Relaxed structures from a DFT study of Cl at the coincidence interface of Cu(111) with N-terminated TiN(111)

They can include metastable forms and reference structures, such as a clean host or a free molecule. Learned potentials proposed many of the starting structures, and made any amorphous part.

A periodic cell (ClCu83N36Ti27), relaxed in r2SCAN with the first 30 atoms held:
147
Lattice="7.5849 4.3791 0 -7.5849 4.3791 0 0 0 22.9093" pbc="T T T"
Ti -0.851 1.461 18.439
Ti -3.37 2.925 18.439
Ti 1.687 2.925 18.439
Ti -5.907 4.39 18.439
Ti -0.851 4.391 18.439
Ti 4.206 4.391 18.439
Ti -3.379 5.839 18.439
Ti 1.677 5.84 18.439
Ti -0.841 7.304 18.439
N -5.062 2.926 19.383
N -0.005 2.925 19.383
N 5.052 2.926 19.383
N -0.005 0.006 19.515
N -2.533 1.466 19.525
N 2.523 1.466 19.525
N -2.533 4.385 19.515
N 2.523 4.385 19.515
N -0.005 5.845 19.525
Cu -1.255 0.756 21.129
Cu -2.557 2.927 21.129
Cu 2.499 2.927 21.129
Cu -6.315 5.093 21.129
Cu -3.784 5.135 21.129
Cu -1.259 5.093 21.129
Cu 1.273 5.135 21.129
Cu 3.798 5.093 21.129
Cu -0.029 7.306 21.129
Cu -5.062 2.926 21.278
Cu -0.005 2.925 21.278
Cu 5.052 2.926 21.278
Cu -0.003 0.002 0.261
Cu -1.281 2.195 0.306
Cu 1.265 2.181 0.304
Cu 3.774 2.193 0.304
Cu -5.055 4.392 0.307
Cu -2.537 4.381 0.261
Cu -0.001 4.395 0.306
Cu 2.523 4.383 0.259
Cu 5.059 4.395 0.306
Cu -1.265 6.562 0.305
Cu 1.243 6.57 0.305
Cu 3.795 6.559 0.305
Cu -0.005 1.456 2.344
Cu -1.278 3.656 2.346
Cu 1.262 3.653 2.339
Cu 3.786 3.655 2.341
Cu 6.324 3.653 2.349
Cu -2.538 5.837 2.344
Cu 2.522 5.835 2.345
Cu 1.258 8.026 2.349
Cu -2.529 1.464 2.362
Cu 2.522 1.46 2.354
Cu -3.795 3.646 2.35
Cu -0.011 5.842 2.361
Cu -1.257 0.736 4.409
Cu -2.532 2.92 4.414
Cu -0.007 2.923 4.388
Cu 2.525 2.921 4.386
Cu 5.056 2.924 4.392
Cu -6.322 5.103 4.393
Cu -3.8 5.105 4.395
Cu -1.281 5.115 4.403
Cu 1.256 5.111 4.392
Cu 3.795 5.113 4.395
Cu -0.002 7.297 4.414
Cu 2.526 7.286 4.412
Cu 1.257 2.179 6.427
Cu -5.061 4.351 6.442
Cu -0.037 4.399 6.426
Cu 2.527 4.389 6.42
Cu 5.079 4.398 6.442
Cu -3.796 6.565 6.435
Cu -1.268 2.197 6.472
Cu -7.577 4.374 6.459
Cu -2.548 4.379 6.459
Cu -1.272 6.573 6.468
Cu 1.252 6.554 6.479
Cu 3.798 6.558 6.482
Cu 1.163 3.714 8.373
Cu 3.874 3.711 8.414
Cu -5.058 5.715 8.444
Cu -0.032 1.434 8.511
Cu -3.777 3.636 8.544
Cu -1.295 3.658 8.527
Cu -2.524 5.82 8.519
Cu 2.523 5.844 8.532
Cu -1.246 8.027 8.527
Cu 1.243 8.018 8.537
Cu -2.531 1.471 8.596
Cu -0.015 5.852 8.582
Cl 2.447 2.927 10.088
Cu -0.036 2.94 10.486
Cu 5.085 2.941 10.483
Cu 2.527 7.298 10.5
Cu -1.262 0.73 10.635
Cu -1.287 5.142 10.635
Cu 0.006 7.306 10.638
Cu -2.49 2.928 10.65
Cu -3.8 5.041 10.67
Cu -6.331 5.066 10.666
Cu 1.238 5.168 10.674
Cu 3.795 5.189 10.696
N -0.004 0.002 12.262
N -2.52 1.47 12.283
N -2.518 4.381 12.274
N 2.534 4.442 12.337
N -5.051 5.79 12.344
N -0.004 5.844 12.271
N -5.053 2.926 12.409
N 0.017 2.924 12.386
N 5.041 2.924 12.378
Ti 0.867 1.459 13.332
Ti -1.669 2.925 13.343
Ti 3.359 2.926 13.307
Ti 0.866 4.393 13.332
Ti 5.905 4.392 13.337
Ti -1.68 5.836 13.342
Ti 0.843 7.304 13.338
Ti -4.202 4.381 13.37
Ti 3.382 5.851 13.375
N -0.842 1.461 14.665
N -3.362 2.926 14.681
N 1.688 2.925 14.667
N -5.906 4.381 14.68
N -0.842 4.389 14.665
N 4.213 4.382 14.67
N -3.372 5.847 14.67
N 1.679 5.849 14.68
N -0.845 7.305 14.662
Ti -0.008 0.005 15.893
Ti -2.529 1.468 15.902
Ti 2.527 1.465 15.897
Ti -5.057 2.926 15.909
Ti -0.008 2.926 15.891
Ti 5.05 2.926 15.89
Ti -2.529 4.383 15.902
Ti 2.525 4.385 15.896
Ti -0.008 5.844 15.895
N 0.84 1.465 17.118
N -1.689 2.925 17.123
N 3.365 2.925 17.12
N -4.216 4.388 17.124
N 0.84 4.386 17.119
N 5.897 4.385 17.12
N -1.687 5.846 17.12
N 3.368 5.842 17.124
N 0.837 7.305 17.12

A periodic cell (ClCu83N36Ti27), relaxed in r2SCAN with the first 30 atoms held:
147
Lattice="7.5849 4.3791 0 -7.5849 4.3791 0 0 0 22.9093" pbc="T T T"
Ti -0.851 1.461 18.439
Ti -3.37 2.925 18.439
Ti 1.687 2.925 18.439
Ti -5.907 4.39 18.439
Ti -0.851 4.391 18.439
Ti 4.206 4.391 18.439
Ti -3.379 5.839 18.439
Ti 1.677 5.84 18.439
Ti -0.841 7.304 18.439
N -5.062 2.926 19.383
N -0.005 2.925 19.383
N 5.052 2.926 19.383
N -0.005 0.006 19.515
N -2.533 1.466 19.525
N 2.523 1.466 19.525
N -2.533 4.385 19.515
N 2.523 4.385 19.515
N -0.005 5.845 19.525
Cu -1.255 0.756 21.129
Cu -2.557 2.927 21.129
Cu 2.499 2.927 21.129
Cu -6.315 5.093 21.129
Cu -3.784 5.135 21.129
Cu -1.259 5.093 21.129
Cu 1.273 5.135 21.129
Cu 3.798 5.093 21.129
Cu -0.029 7.306 21.129
Cu -5.062 2.926 21.278
Cu -0.005 2.925 21.278
Cu 5.052 2.926 21.278
Cu -0.006 0.004 0.261
Cu -1.284 2.195 0.306
Cu 1.265 2.183 0.306
Cu 3.772 2.197 0.306
Cu -5.058 4.395 0.306
Cu -2.535 4.386 0.262
Cu 0.001 4.397 0.305
Cu 2.525 4.385 0.262
Cu 5.059 4.397 0.306
Cu -1.265 6.562 0.306
Cu 1.247 6.573 0.307
Cu 3.793 6.566 0.307
Cu -0.006 1.46 2.344
Cu -3.797 3.66 2.35
Cu -1.274 3.659 2.344
Cu 1.265 3.658 2.343
Cu 3.788 3.66 2.349
Cu 6.32 3.653 2.349
Cu -2.539 5.843 2.349
Cu -2.534 1.467 2.362
Cu 2.522 1.466 2.361
Cu -6.329 3.655 2.35
Cu -0.006 5.845 2.361
Cu 2.524 5.843 2.35
Cu -1.265 0.735 4.398
Cu 1.26 0.735 4.4
Cu -5.059 2.928 4.411
Cu -2.533 2.93 4.399
Cu -0.003 2.928 4.391
Cu 2.529 2.931 4.396
Cu 5.054 2.928 4.41
Cu -3.802 5.122 4.409
Cu -1.271 5.118 4.398
Cu 1.264 5.119 4.398
Cu 3.796 5.121 4.41
Cu -0.003 7.3 4.41
Cu -1.275 2.194 6.444
Cu 1.271 2.194 6.442
Cu -2.551 4.4 6.436
Cu -0.003 4.399 6.442
Cu 2.545 4.399 6.437
Cu -0.002 8.744 6.437
Cu -3.791 2.201 6.472
Cu 3.785 2.204 6.471
Cu -5.063 4.392 6.471
Cu 5.062 4.39 6.472
Cu -1.269 6.57 6.471
Cu 1.261 6.573 6.471
Cu -0.004 1.37 8.427
Cu -1.35 3.711 8.425
Cu 1.347 3.705 8.423
Cu -3.79 3.648 8.531
Cu -6.316 3.666 8.532
Cu 3.791 3.661 8.531
Cu 6.32 3.655 8.53
Cu -2.535 5.848 8.53
Cu 2.515 5.848 8.532
Cu -5.039 5.835 8.558
Cu 5.032 5.836 8.558
Cu -0.002 5.872 8.558
Cl -0.002 2.93 10.142
Cu -5.059 2.927 10.488
Cu 5.054 2.926 10.49
Cu -3.812 5.101 10.615
Cu 3.785 5.137 10.617
Cu 0.018 7.301 10.616
Cu -2.579 2.925 10.686
Cu 2.611 2.927 10.662
Cu 6.275 5.041 10.663
Cu -6.299 5.076 10.682
Cu -1.311 5.191 10.662
Cu 1.283 5.161 10.684
N -0.004 0.016 12.248
N -2.521 4.381 12.248
N 2.517 4.378 12.248
N -2.517 1.474 12.253
N 2.51 1.472 12.254
N -0.002 5.827 12.254
N -5.06 2.925 12.388
N 5.054 2.924 12.395
N -0.003 2.925 12.555
Ti 3.366 2.926 13.344
Ti -4.212 4.393 13.328
Ti 5.898 4.388 13.345
Ti -1.688 5.841 13.346
Ti 3.373 5.838 13.328
Ti 0.831 7.303 13.328
Ti 0.839 1.464 13.365
Ti -1.688 2.926 13.366
Ti 0.841 4.385 13.364
N -0.852 1.456 14.687
N -3.379 2.925 14.666
N 1.694 2.925 14.688
N -5.901 4.381 14.666
N -0.852 4.394 14.688
N 4.208 4.388 14.654
N -3.377 5.842 14.655
N 1.684 5.848 14.666
N -0.843 7.304 14.655
Ti 2.532 1.461 15.894
Ti -5.061 2.926 15.895
Ti -0.004 2.925 15.915
Ti 5.053 2.925 15.889
Ti -2.54 4.39 15.894
Ti 2.533 4.39 15.893
Ti 7.58 4.376 15.893
Ti 5.046 5.84 15.894
Ti -0.005 5.853 15.893
N 0.84 1.463 17.12
N -1.693 2.925 17.121
N 3.365 2.925 17.118
N -4.218 4.386 17.122
N 0.84 4.388 17.12
N 5.895 4.388 17.119
N -1.688 5.843 17.119
N 3.367 5.844 17.122
N 0.838 7.304 17.121

A periodic cell (ClCu83N36Ti27), relaxed in r2SCAN with the first 30 atoms held:
147
Lattice="7.5849 4.3791 0 -7.5849 4.3791 0 0 0 22.9093" pbc="T T T"
Ti -0.851 1.461 18.439
Ti -3.37 2.925 18.439
Ti 1.687 2.925 18.439
Ti -5.907 4.39 18.439
Ti -0.851 4.391 18.439
Ti 4.206 4.391 18.439
Ti -3.379 5.839 18.439
Ti 1.677 5.84 18.439
Ti -0.841 7.304 18.439
N -5.062 2.926 19.383
N -0.005 2.925 19.383
N 5.052 2.926 19.383
N -0.005 0.006 19.515
N -2.533 1.466 19.525
N 2.523 1.466 19.525
N -2.533 4.385 19.515
N 2.523 4.385 19.515
N -0.005 5.845 19.525
Cu -1.255 0.756 21.129
Cu -2.557 2.927 21.129
Cu 2.499 2.927 21.129
Cu -6.315 5.093 21.129
Cu -3.784 5.135 21.129
Cu -1.259 5.093 21.129
Cu 1.273 5.135 21.129
Cu 3.798 5.093 21.129
Cu -0.029 7.306 21.129
Cu -5.062 2.926 21.278
Cu -0.005 2.925 21.278
Cu 5.052 2.926 21.278
Cu -0.001 0.005 0.264
Cu -1.28 2.196 0.309
Cu 1.268 2.185 0.309
Cu 3.776 2.195 0.309
Cu -5.055 4.397 0.309
Cu -2.532 4.387 0.264
Cu 0.003 4.397 0.309
Cu 2.525 4.385 0.264
Cu 5.06 4.399 0.308
Cu -1.263 6.562 0.309
Cu 1.247 6.575 0.31
Cu 3.796 6.563 0.308
Cu -3.789 3.658 2.349
Cu 6.325 3.658 2.349
Cu -2.526 1.47 2.367
Cu 0 1.463 2.352
Cu 2.527 1.468 2.367
Cu -6.324 3.656 2.356
Cu -1.268 3.661 2.353
Cu 1.268 3.659 2.352
Cu 3.79 3.66 2.353
Cu -2.533 5.845 2.356
Cu -0.001 5.846 2.368
Cu 2.526 5.842 2.354
Cu -1.255 0.742 4.415
Cu -5.049 2.931 4.415
Cu -2.523 2.934 4.415
Cu 0.005 2.932 4.409
Cu 2.539 2.929 4.41
Cu 5.067 2.933 4.415
Cu -6.314 5.106 4.403
Cu -3.789 5.118 4.414
Cu -1.271 5.126 4.404
Cu 1.268 5.124 4.413
Cu 3.814 5.129 4.402
Cu 0.003 7.308 4.414
Cu 1.269 2.155 6.422
Cu -0.029 4.414 6.435
Cu 2.578 4.419 6.405
Cu 0.006 0.004 6.464
Cu -3.778 2.205 6.479
Cu -1.265 2.2 6.479
Cu -5.045 4.393 6.48
Cu -2.527 4.393 6.466
Cu 5.074 4.397 6.477
Cu -3.778 6.576 6.476
Cu -1.252 6.578 6.484
Cu 1.267 6.586 6.48
Cu -0.043 1.391 8.542
Cu -6.322 3.673 8.547
Cu -3.783 3.662 8.544
Cu -1.339 3.677 8.541
Cu 3.869 3.68 8.546
Cu 6.333 3.656 8.542
Cu -2.521 5.841 8.55
Cu 2.562 5.898 8.543
Cu -2.52 1.481 8.596
Cl 1.365 3.618 8.557
Cu -5.009 5.788 8.605
Cu -0.016 5.902 8.604
Cu -5.045 2.944 10.504
Cu -0.034 2.918 10.505
Cu -2.501 7.31 10.508
Cu 0.026 7.327 10.647
Cu 1.264 0.761 10.668
Cu -2.501 2.934 10.653
Cu -3.788 5.094 10.656
Cu -1.261 5.142 10.657
Cu 6.317 5.106 10.653
Cu 3.801 5.15 10.657
Cu 2.641 2.905 10.774
Cu 1.277 5.195 10.77
N -0.003 0.001 12.257
N -2.532 1.467 12.261
N 2.523 1.462 12.281
N -2.532 4.384 12.256
N 2.529 4.381 12.251
N -0.012 5.841 12.281
N -5.061 2.925 12.399
N 0.005 2.925 12.394
N 5.05 2.921 12.404
Ti -1.693 2.928 13.344
Ti -4.214 4.389 13.344
Ti 5.899 4.39 13.334
Ti -1.686 5.839 13.347
Ti 3.373 5.842 13.347
Ti 0.833 7.306 13.347
Ti 0.843 1.46 13.352
Ti 3.369 2.925 13.383
Ti 0.842 4.388 13.359
N -0.849 1.463 14.663
N -3.372 2.924 14.664
N 1.682 2.924 14.671
N -5.903 4.385 14.666
N -0.848 4.384 14.665
N 4.21 4.387 14.665
N -3.377 5.841 14.668
N 1.682 5.842 14.665
N -0.846 7.305 14.666
Ti -0.006 0.004 15.89
Ti -2.532 1.461 15.888
Ti 2.521 1.464 15.897
Ti -5.063 2.924 15.89
Ti -0.003 2.924 15.892
Ti 5.055 2.925 15.895
Ti -2.534 4.385 15.89
Ti 2.523 4.386 15.895
Ti -0.004 5.842 15.893
N 0.838 1.463 17.12
N -1.692 2.924 17.118
N 3.364 2.924 17.12
N -4.217 4.385 17.119
N 0.839 4.386 17.12
N 5.896 4.387 17.12
N -1.689 5.842 17.12
N 3.368 5.843 17.119
N 0.837 7.304 17.119

A periodic cell (ClCu83N36Ti27), relaxed in r2SCAN with the first 30 atoms held:
147
Lattice="7.5849 4.3791 0 -7.5849 4.3791 0 0 0 22.9093" pbc="T T T"
Ti -0.851 1.461 18.439
Ti -3.37 2.925 18.439
Ti 1.687 2.925 18.439
Ti -5.907 4.39 18.439
Ti -0.851 4.391 18.439
Ti 4.206 4.391 18.439
Ti -3.379 5.839 18.439
Ti 1.677 5.84 18.439
Ti -0.841 7.304 18.439
N -5.062 2.926 19.383
N -0.005 2.925 19.383
N 5.052 2.926 19.383
N -0.005 0.006 19.515
N -2.533 1.466 19.525
N 2.523 1.466 19.525
N -2.533 4.385 19.515
N 2.523 4.385 19.515
N -0.005 5.845 19.525
Cu -1.255 0.756 21.129
Cu -2.557 2.927 21.129
Cu 2.499 2.927 21.129
Cu -6.315 5.093 21.129
Cu -3.784 5.135 21.129
Cu -1.259 5.093 21.129
Cu 1.273 5.135 21.129
Cu 3.798 5.093 21.129
Cu -0.029 7.306 21.129
Cu -5.062 2.926 21.278
Cu -0.005 2.925 21.278
Cu 5.052 2.926 21.278
Cu -0.004 0.005 0.262
Cu -1.283 2.197 0.308
Cu 1.265 2.184 0.305
Cu 3.775 2.195 0.304
Cu -5.054 4.396 0.304
Cu -2.533 4.384 0.262
Cu -0.001 4.395 0.308
Cu 2.523 4.385 0.262
Cu 5.062 4.397 0.307
Cu -1.261 6.565 0.307
Cu 1.248 6.571 0.308
Cu 3.792 6.56 0.308
Cu -0.005 1.463 2.345
Cu -6.324 3.657 2.345
Cu -3.792 3.654 2.345
Cu 1.264 3.656 2.346
Cu 3.79 3.658 2.344
Cu -2.531 5.842 2.345
Cu -2.531 1.466 2.366
Cu 2.526 1.466 2.357
Cu -1.275 3.661 2.354
Cu 6.328 3.66 2.353
Cu -0.003 5.845 2.365
Cu 2.525 5.834 2.355
Cu -1.259 0.746 4.415
Cu 1.263 0.737 4.396
Cu -2.53 2.927 4.414
Cu -0.013 2.938 4.393
Cu 2.531 2.935 4.394
Cu 5.08 2.939 4.392
Cu -3.783 5.113 4.394
Cu -1.262 5.122 4.414
Cu 1.264 5.114 4.414
Cu 3.8 5.113 4.414
Cu 0.01 7.306 4.415
Cu 2.532 7.288 4.393
Cu 1.207 2.231 6.395
Cu 3.859 2.236 6.383
Cu -5.054 4.318 6.392
Cu -3.779 2.187 6.483
Cu -1.273 2.197 6.485
Cu -2.508 4.378 6.462
Cu 0.004 4.4 6.481
Cu 2.533 4.405 6.463
Cu 5.067 4.401 6.481
Cu 7.576 4.381 6.466
Cu -1.247 6.573 6.48
Cu 1.26 6.569 6.483
Cl -5.009 5.86 8.288
Cu -2.524 1.469 8.602
Cu -0.063 1.451 8.561
Cu -3.742 3.602 8.56
Cu -1.26 3.664 8.551
Cu 1.249 3.712 8.558
Cu 3.82 3.732 8.561
Cu 6.332 3.655 8.552
Cu -2.461 5.834 8.559
Cu 0.003 5.847 8.598
Cu 2.524 5.843 8.552
Cu 1.227 7.996 8.559
Cu -5.056 2.925 10.511
Cu -0.001 2.926 10.51
Cu 5.06 2.931 10.512
Cu 1.235 0.742 10.72
Cu -2.512 2.927 10.663
Cu 2.545 2.95 10.726
Cu -3.782 5.088 10.729
Cu -1.274 5.144 10.661
Cu 1.247 5.092 10.659
Cu 3.786 5.132 10.663
Cu 6.313 5.104 10.663
Cu 0.031 7.302 10.658
N 2.525 1.464 12.235
N -2.532 1.464 12.266
N -2.52 4.377 12.279
N 2.526 4.396 12.28
N 7.571 4.378 12.279
N -0.002 5.843 12.261
N -5.059 2.926 12.403
N -0.001 2.923 12.403
N 5.051 2.922 12.404
Ti -1.692 2.925 13.347
Ti 0.843 4.39 13.348
Ti 5.899 4.389 13.346
Ti -1.685 5.84 13.349
Ti 3.37 5.842 13.346
Ti 0.834 7.304 13.347
Ti 0.841 1.46 13.361
Ti 3.364 2.927 13.363
Ti -4.213 4.388 13.364
N -0.847 1.462 14.668
N -3.372 2.926 14.669
N 1.684 2.925 14.666
N -5.904 4.386 14.666
N -0.847 4.385 14.67
N 4.208 4.385 14.668
N -3.375 5.842 14.666
N 1.681 5.843 14.669
N -0.845 7.303 14.669
Ti -0.001 0.004 15.894
Ti -2.533 1.464 15.889
Ti 2.525 1.465 15.894
Ti -5.062 2.927 15.893
Ti -0.001 2.923 15.894
Ti 5.051 2.922 15.893
Ti -2.532 4.387 15.895
Ti 2.522 4.383 15.895
Ti -0.004 5.843 15.893
N 0.839 1.464 17.12
N -1.692 2.924 17.119
N 3.365 2.925 17.12
N -4.217 4.386 17.12
N 0.839 4.387 17.121
N 5.896 4.387 17.119
N -1.688 5.844 17.121
N 3.368 5.843 17.12
N 0.837 7.303 17.121

A periodic cell (ClCu84N36Ti27), relaxed in r2SCAN with the first 30 atoms held:
148
Lattice="7.5849 4.3791 0 -7.5849 4.3791 0 0 0 22.9093" pbc="T T T"
Ti -0.851 1.461 18.439
Ti -3.37 2.925 18.439
Ti 1.687 2.925 18.439
Ti -5.907 4.39 18.439
Ti -0.851 4.391 18.439
Ti 4.206 4.391 18.439
Ti -3.379 5.839 18.439
Ti 1.677 5.84 18.439
Ti -0.841 7.304 18.439
N -5.062 2.926 19.383
N -0.005 2.925 19.383
N 5.052 2.926 19.383
N -0.005 0.006 19.515
N -2.533 1.466 19.525
N 2.523 1.466 19.525
N -2.533 4.385 19.515
N 2.523 4.385 19.515
N -0.005 5.845 19.525
Cu -1.255 0.756 21.129
Cu -2.557 2.927 21.129
Cu 2.499 2.927 21.129
Cu -6.315 5.093 21.129
Cu -3.784 5.135 21.129
Cu -1.259 5.093 21.129
Cu 1.273 5.135 21.129
Cu 3.798 5.093 21.129
Cu -0.029 7.306 21.129
Cu -5.062 2.926 21.278
Cu -0.005 2.925 21.278
Cu 5.052 2.926 21.278
Cu -2.518 4.37 0.245
Cu 2.541 4.365 0.247
Cu 0.011 8.747 0.243
Cu -1.27 2.178 0.292
Cu 1.282 2.166 0.285
Cu -5.039 4.381 0.288
Cu 0.017 4.378 0.292
Cu 5.077 4.382 0.292
Cu -1.244 6.544 0.289
Cu 3.808 6.544 0.289
Cu -3.793 6.557 0.292
Cu 1.263 6.555 0.293
Cu 0.025 1.428 2.308
Cu -3.765 3.624 2.308
Cu -1.245 3.627 2.316
Cu 1.298 3.619 2.312
Cu 3.826 3.625 2.32
Cu -5.028 5.812 2.321
Cu -2.497 5.808 2.32
Cu 0.03 5.802 2.335
Cu 2.557 5.797 2.321
Cu 5.079 5.812 2.335
Cu -1.225 8.001 2.312
Cu 1.289 8 2.31
Cu -2.509 2.892 4.348
Cu 0.04 2.88 4.34
Cu 2.582 2.878 4.342
Cu -6.276 5.063 4.336
Cu -3.747 5.074 4.346
Cu 0.055 7.242 4.349
Cu 2.568 7.243 4.343
Cu 1.314 5.045 4.37
Cu -1.22 5.062 4.373
Cu 3.847 5.057 4.379
Cu 6.367 5.069 4.351
Cu -2.454 7.268 4.359
Cu -1.281 2.18 6.334
Cu 1.332 2.125 6.361
Cu -4.999 4.295 6.36
Cu -2.49 4.347 6.407
Cu 0.048 4.304 6.421
Cu 2.609 4.291 6.41
Cu -1.173 6.499 6.424
Cu 1.325 6.47 6.394
Cu 3.836 6.494 6.408
Cu -3.674 6.553 6.352
Cu 0.071 8.665 6.356
Cu 5.15 4.34 6.454
Cu -0.171 1.409 8.208
Cu -4.76 5.765 8.274
Cu -3.698 3.539 8.44
Cu 1.341 3.591 8.417
Cu 2.603 5.697 8.444
Cu 1.357 7.864 8.411
Cu -1.236 3.613 8.488
Cu 3.889 3.583 8.52
Cu 0.099 5.719 8.525
Cu -2.389 5.775 8.481
Cu -1.154 7.924 8.491
Cu 5.072 5.753 8.566
Cl 1.266 1.325 9.844
Cu 2.722 7.037 10.379
Cu -0.037 3.003 10.497
Cu -3.559 4.931 10.514
Cu 0.139 7.098 10.534
Cu -2.381 7.186 10.488
Cu -2.417 2.774 10.62
Cu 1.43 4.944 10.567
Cu 6.404 4.923 10.627
Cu -1.149 5.069 10.644
Cu 2.815 2.865 10.704
Cu 3.95 4.992 10.663
Cu -5.899 4.381 11.473
N -2.538 1.481 12.288
N -2.552 4.388 12.282
N 2.517 4.385 12.279
N 7.515 4.405 12.337
N -0.005 5.869 12.281
N 2.545 1.522 12.394
N -0.002 2.912 12.403
N 5.039 2.938 12.405
N 2.534 7.287 12.366
Ti -1.702 2.934 13.346
Ti 0.837 4.4 13.328
Ti -1.697 5.85 13.32
Ti 3.356 5.856 13.329
Ti 0.824 1.497 13.433
Ti 3.363 2.935 13.397
Ti -4.19 4.41 13.411
Ti 5.888 4.397 13.366
Ti 0.8 7.292 13.408
N -0.861 1.477 14.691
N -3.376 2.932 14.675
N 1.672 2.944 14.695
N -5.909 4.388 14.685
N -0.853 4.395 14.668
N 4.199 4.402 14.682
N 1.67 5.847 14.669
N -3.369 5.85 14.692
N -0.857 7.306 14.683
Ti -0.005 0.012 15.915
Ti -2.54 1.476 15.905
Ti 2.516 1.466 15.92
Ti -5.067 2.932 15.902
Ti -0.013 2.937 15.91
Ti 5.054 2.929 15.909
Ti -2.531 4.389 15.907
Ti 2.513 4.398 15.903
Ti -0.012 5.844 15.902
N 0.835 1.469 17.131
N -1.695 2.93 17.129
N 3.363 2.932 17.126
N -4.219 4.388 17.128
N 0.834 4.392 17.128
N 5.89 4.391 17.128
N -1.692 5.847 17.127
N 3.364 5.847 17.127
N 0.833 7.306 17.125

A slab (ClCu84N36Ti27), relaxed in r2SCAN with the first 30 atoms held:
148
Lattice="7.5849 4.3791 0 -7.5849 4.3791 0 0 0 34.14" pbc="T T F"
Ti -0.851 1.46 12.562
Ti -3.37 2.925 12.562
Ti 1.687 2.925 12.562
Ti -5.908 4.39 12.562
Ti -0.851 4.39 12.562
Ti 4.206 4.39 12.562
Ti -3.38 5.839 12.562
Ti 1.677 5.839 12.562
Ti -0.842 7.304 12.562
N -5.062 2.925 13.506
N -0.005 2.925 13.506
N 5.052 2.925 13.506
N -0.005 0.006 13.638
N -2.534 1.465 13.649
N 2.523 1.465 13.649
N -2.534 4.385 13.638
N 2.523 4.385 13.638
N -0.005 5.844 13.649
Cu -1.256 0.756 15.253
Cu -2.558 2.927 15.253
Cu 2.499 2.927 15.253
Cu -6.316 5.093 15.253
Cu -3.784 5.134 15.253
Cu -1.259 5.093 15.253
Cu 1.273 5.135 15.253
Cu 3.798 5.093 15.253
Cu -0.029 7.306 15.253
Cu -5.062 2.925 15.401
Cu -0.005 2.925 15.401
Cu 5.052 2.925 15.401
N -0.005 0.006 6.501
N -2.534 1.466 6.501
N 2.523 1.466 6.501
N -5.062 2.925 6.501
N -0.005 2.926 6.501
N 5.051 2.925 6.501
N -2.534 4.385 6.501
N 2.523 4.385 6.501
N -0.006 5.845 6.501
Ti 0.837 1.466 7.309
Ti -1.691 2.925 7.309
Ti 3.366 2.925 7.309
Ti -4.219 4.385 7.309
Ti 0.837 4.385 7.309
Ti 5.894 4.385 7.309
Ti -1.691 5.845 7.309
Ti 3.366 5.845 7.309
Ti 0.837 7.305 7.309
N -0.848 1.465 8.846
N -3.376 2.925 8.846
N 1.681 2.925 8.846
N -5.905 4.385 8.846
N -0.848 4.386 8.846
N 4.208 4.386 8.846
N -3.377 5.844 8.846
N 1.68 5.844 8.846
N -0.847 7.304 8.846
Ti -0.005 0.005 9.991
Ti -2.533 1.465 9.992
Ti 2.523 1.465 9.992
Ti -5.061 2.924 9.993
Ti -0.005 2.925 9.993
Ti 5.052 2.924 9.993
Ti -2.533 4.384 9.992
Ti 2.524 4.384 9.992
Ti -0.005 5.844 9.992
N 0.838 1.465 11.236
N -1.69 2.925 11.236
N 3.366 2.924 11.236
N -4.219 4.384 11.236
N 0.837 4.384 11.236
N 5.894 4.384 11.236
N -1.69 5.844 11.236
N 3.366 5.844 11.236
N 0.838 7.304 11.236
Cu -0.004 0.008 17.311
Cu -2.533 4.387 17.306
Cu 2.524 4.387 17.306
Cu -1.282 2.198 17.353
Cu 1.266 2.186 17.354
Cu 3.776 2.199 17.354
Cu -5.054 4.399 17.353
Cu 0.003 4.397 17.353
Cu 5.059 4.399 17.353
Cu -1.262 6.565 17.353
Cu 1.247 6.577 17.353
Cu 3.793 6.566 17.354
Cu -2.533 1.471 19.424
Cu -0.005 1.467 19.409
Cu 2.526 1.471 19.423
Cu -6.326 3.662 19.409
Cu -3.791 3.662 19.407
Cu -1.271 3.663 19.407
Cu 1.266 3.661 19.407
Cu 3.786 3.664 19.406
Cu 6.32 3.66 19.408
Cu -2.533 5.844 19.407
Cu -0.003 5.849 19.424
Cu 2.523 5.844 19.408
Cu -1.264 0.743 21.477
Cu 1.262 0.743 21.477
Cu -5.053 2.931 21.473
Cu -2.529 2.935 21.48
Cu -0.001 2.938 21.473
Cu 2.528 2.934 21.48
Cu 5.052 2.931 21.473
Cu -3.792 5.122 21.48
Cu -1.267 5.122 21.481
Cu 1.265 5.122 21.48
Cu 3.79 5.122 21.481
Cu -0.001 7.314 21.477
Cu 0 0.015 23.544
Cu -1.26 2.202 23.539
Cu 1.259 2.203 23.54
Cu -5.061 4.392 23.54
Cu -2.529 4.394 23.542
Cu 2.528 4.394 23.542
Cu 5.061 4.392 23.539
Cu -1.264 6.589 23.539
Cu 1.264 6.589 23.539
Cu -3.784 2.199 23.551
Cu 3.784 2.2 23.552
Cu -0.001 4.405 23.551
Cu -2.506 1.466 25.624
Cu 0.003 1.468 25.621
Cu 2.511 1.466 25.622
Cu -6.326 3.672 25.621
Cu -3.793 3.669 25.587
Cu -1.262 3.664 25.588
Cu 1.266 3.664 25.587
Cu 3.797 3.669 25.587
Cu 6.332 3.672 25.621
Cu -2.523 5.858 25.587
Cu 0.003 5.88 25.624
Cu 2.528 5.857 25.588
Cu -5.022 2.917 27.615
Cu 5.025 2.918 27.612
Cu -2.53 2.951 27.633
Cu 0.001 2.975 27.615
Cu 2.532 2.952 27.629
Cu -3.777 5.122 27.629
Cu -1.274 5.117 27.632
Cu 1.276 5.117 27.633
Cu 3.78 5.122 27.632
Cu -1.31 0.775 27.698
Cu 1.312 0.775 27.695
Cu 0.002 7.262 27.698
Cl 0.001 0.018 29.513
